Relaxed structures from a DFT study of a free-standing (100) film of 7 cation layers cut from monoclinic (P21/c) Hf0.5Zr0.5O2; Hf and Zr in alternate planes, bare

They can include metastable forms, forms that only their symmetry keeps from distorting, and reference structures, such as a clean host or a free molecule. Many lattices were held, and may come from another functional. Learned potentials proposed many of the starting structures, and made any amorphous part.

A film (7 Hf, 28 O and 7 Zr atoms), relaxed in r2SCAN+rVV10:
42
Lattice="5.2088 0 0 0 5.2685 0 0 0 31" pbc="T T F"
O 0.885 1.273 7.031
O 1.618 3.899 7.019
Zr 2.213 0.236 8.003
Hf 0.334 2.869 8.098
O 3.834 1.551 8.812
O 3.963 4.157 8.808
O 1.33 1.69 9.491
O 1.262 4.307 9.487
Zr 4.936 0.319 10.253
Hf 2.847 2.957 10.252
O 4.364 2.113 11.285
O 3.403 4.736 11.265
O 0.782 0.268 12.042
O 1.77 2.894 12.02
Zr 2.364 4.696 13.048
Hf 0.216 2.059 13.051
O 3.851 0.732 13.905
O 3.95 3.346 13.902
O 1.339 0.846 14.443
O 1.251 3.46 14.441
Hf 2.814 2.132 15.292
Zr 4.976 4.764 15.3
O 4.38 1.308 16.317
O 3.382 3.937 16.301
O 1.775 2.062 17.055
O 0.781 4.705 17.093
Hf 0.209 1.24 18.082
Zr 2.374 3.872 18.093
O 3.936 2.525 18.883
O 3.866 5.19 18.934
O 1.369 0.022 19.51
O 1.195 2.628 19.451
Hf 2.84 1.348 20.29
Zr 4.952 3.968 20.323
O 3.128 3.326 21.046
O 4.585 0.716 21.26
O 2.041 1.417 22.217
O 5.159 3.779 22.378
Hf 0.577 0.341 23.025
Zr 3.322 2.925 23.06
O 2.161 4.322 23.757
O 4.561 1.519 23.981

A film (7 Hf, 28 O and 7 Zr atoms), relaxed in r2SCAN+rVV10:
42
Lattice="5.2088 0 0 0 5.2685 0 0 0 31" pbc="T T F"
O 1.518 1.836 6.994
O 1.008 4.461 7.005
Zr 2.227 0.339 8.012
Hf 0.344 2.971 8.114
O 3.953 1.613 8.805
O 3.878 4.218 8.808
O 1.358 1.621 9.511
O 1.263 4.236 9.518
Zr 4.951 0.324 10.27
Hf 2.857 2.958 10.27
O 4.372 2.097 11.308
O 3.421 4.72 11.29
O 1.782 2.881 12.039
O 0.796 0.256 12.061
Hf 0.229 2.047 13.073
Zr 2.375 4.684 13.068
O 3.862 0.72 13.928
O 3.961 3.334 13.925
O 1.349 0.835 14.465
O 1.263 3.448 14.461
Hf 2.825 2.121 15.314
Zr 4.986 4.752 15.322
O 4.389 1.296 16.34
O 3.393 3.926 16.324
O 1.783 2.054 17.077
O 0.792 4.696 17.115
Hf 0.218 1.231 18.105
Zr 2.382 3.863 18.115
O 3.944 2.515 18.907
O 3.875 5.18 18.958
O 1.378 0.013 19.533
O 1.204 2.619 19.474
Hf 2.848 1.339 20.314
Zr 4.96 3.96 20.348
O 3.137 3.316 21.07
O 4.593 0.706 21.284
O 2.049 1.408 22.241
O 5.166 3.77 22.403
Hf 0.584 0.332 23.05
Zr 3.329 2.916 23.085
O 2.169 4.313 23.782
O 4.569 1.51 24.006

A film (7 Hf, 28 O and 7 Zr atoms), relaxed in r2SCAN+rVV10:
42
Lattice="5.2088 0 0 0 5.2685 0 0 0 31" pbc="T T F"
O 0.893 1.278 7.021
O 1.627 3.904 7.008
Zr 2.221 0.241 7.992
Hf 0.342 2.875 8.088
O 3.842 1.557 8.802
O 3.972 4.163 8.798
O 1.339 1.696 9.481
O 1.27 4.312 9.477
Zr 4.944 0.325 10.244
Hf 2.855 2.963 10.242
O 4.373 2.12 11.274
O 3.409 4.743 11.255
O 0.788 0.272 12.033
O 1.779 2.899 12.01
Hf 0.224 2.066 13.04
Zr 2.371 4.701 13.039
O 3.857 0.74 13.896
O 3.956 3.351 13.888
O 1.346 0.853 14.434
O 1.256 3.465 14.429
Hf 2.823 2.137 15.28
Zr 4.983 4.773 15.288
O 4.382 1.317 16.316
O 3.38 3.946 16.276
O 1.775 2.069 17.051
O 0.777 4.716 17.076
Hf 0.216 1.254 18.086
Zr 2.374 3.878 18.064
O 3.957 2.557 18.88
O 3.857 5.191 18.912
O 1.382 0.016 19.467
O 1.248 2.65 19.485
Hf 2.856 1.318 20.256
Zr 4.967 4 20.351
O 4.617 0.689 21.184
O 3.354 3.104 21.251
O 2.407 0.842 22.302
O 0.444 3.451 22.302
Zr 4.13 2.055 22.981
Hf 1.531 4.715 23.343
O 0.1 0.727 23.992
O 2.931 3.388 23.976
